Relaxed surfaces of ZrTi5N4 (C2/m)

Miller indices refer to the conventional cell with roughly a = 13.1 Å, b = 3.1 Å, c = 6.2 Å, beta = 105.3°. A slab's termination, or an adsorbate's site, needn't be the most stable one. Unless it was free, the lattice is the bulk crystal's, which may come from another functional.

A (100) slab (8 N, 10 Ti and 2 Zr atoms), relaxed in r2SCAN with the first 7 atoms held:
20
Lattice="3.0618 0 0 0 6.1784 0 0 0 25.5863" pbc="T T F"
Ti 1.531 1.38 11.682
N 0 2.808 11.685
Ti 1.531 4.26 11.794
N 1.531 1.13 13.792
Zr 0 2.776 13.873
Ti 0 5.866 13.873
N 1.531 4.422 13.954
N 0 2.819 7.546
Zr 1.531 4.459 7.617
N 0 6.086 7.65
Ti 1.531 1.374 7.903
Ti 0 3.009 9.691
N 1.531 4.446 9.734
Ti 0 5.863 9.811
Ti 1.531 1.291 15.975
Ti 1.531 4.209 16.04
N 0 2.762 16.052
Ti 0 5.967 17.833
Ti 0 2.545 18.017
N 1.531 1.164 18.151

A (11-2) slab (20 N, 25 Ti and 5 Zr atoms), relaxed in r2SCAN:
50
Lattice="6.6952 0 0 2.97 8.1762 0 0 0 23.8559" pbc="T T F"
N 7.393 2.167 7.446
N 4.614 0.751 7.502
N 2.224 6.029 7.484
N 5.034 7.439 7.469
Zr 9.643 8.14 7.591
Ti 2.658 1.241 7.728
Ti 5.403 2.653 7.706
Ti 8.184 4.125 7.738
Ti 4.242 5.562 7.692
Ti 6.98 6.904 7.685
Ti 4.707 0.716 9.688
N 8.098 4.167 9.707
Ti 4.99 7.503 9.675
N 2.763 1.299 9.792
Zr 7.397 2.022 9.764
N 5.337 2.745 9.755
Ti 3.387 3.33 9.815
Ti 6.036 4.727 9.787
Ti 8.918 6.129 9.756
N 2.955 8.086 9.801
Ti 2.756 1.379 11.846
Ti 5.411 2.78 11.83
Zr 8.095 4.078 11.928
N 6.028 4.81 11.897
N 8.79 6.215 11.851
Ti 9.58 8.166 11.928
N 0.706 1.94 12.005
N 3.467 3.346 11.959
Ti 4.085 5.375 12.025
Ti 6.74 6.776 12.01
Ti 6.109 4.825 14.041
N 6.54 0.069 14.055
Ti 7.273 2.027 14.1
Ti 3.459 3.429 14.068
N 8.093 3.989 14.149
N 4.158 5.41 14.101
Zr 8.794 6.134 14.092
N 6.733 6.856 14.064
Ti 4.505 0.653 14.181
Ti 4.789 7.44 14.168
Ti 8.007 4.03 16.118
Ti 4.093 5.502 16.15
Ti 6.838 6.914 16.128
Ti 2.515 1.252 16.171
Ti 5.253 2.593 16.164
Zr 6.547 0.016 16.265
N 4.462 0.716 16.387
N 7.272 2.126 16.372
N 8.797 5.989 16.41
N 4.881 7.404 16.354
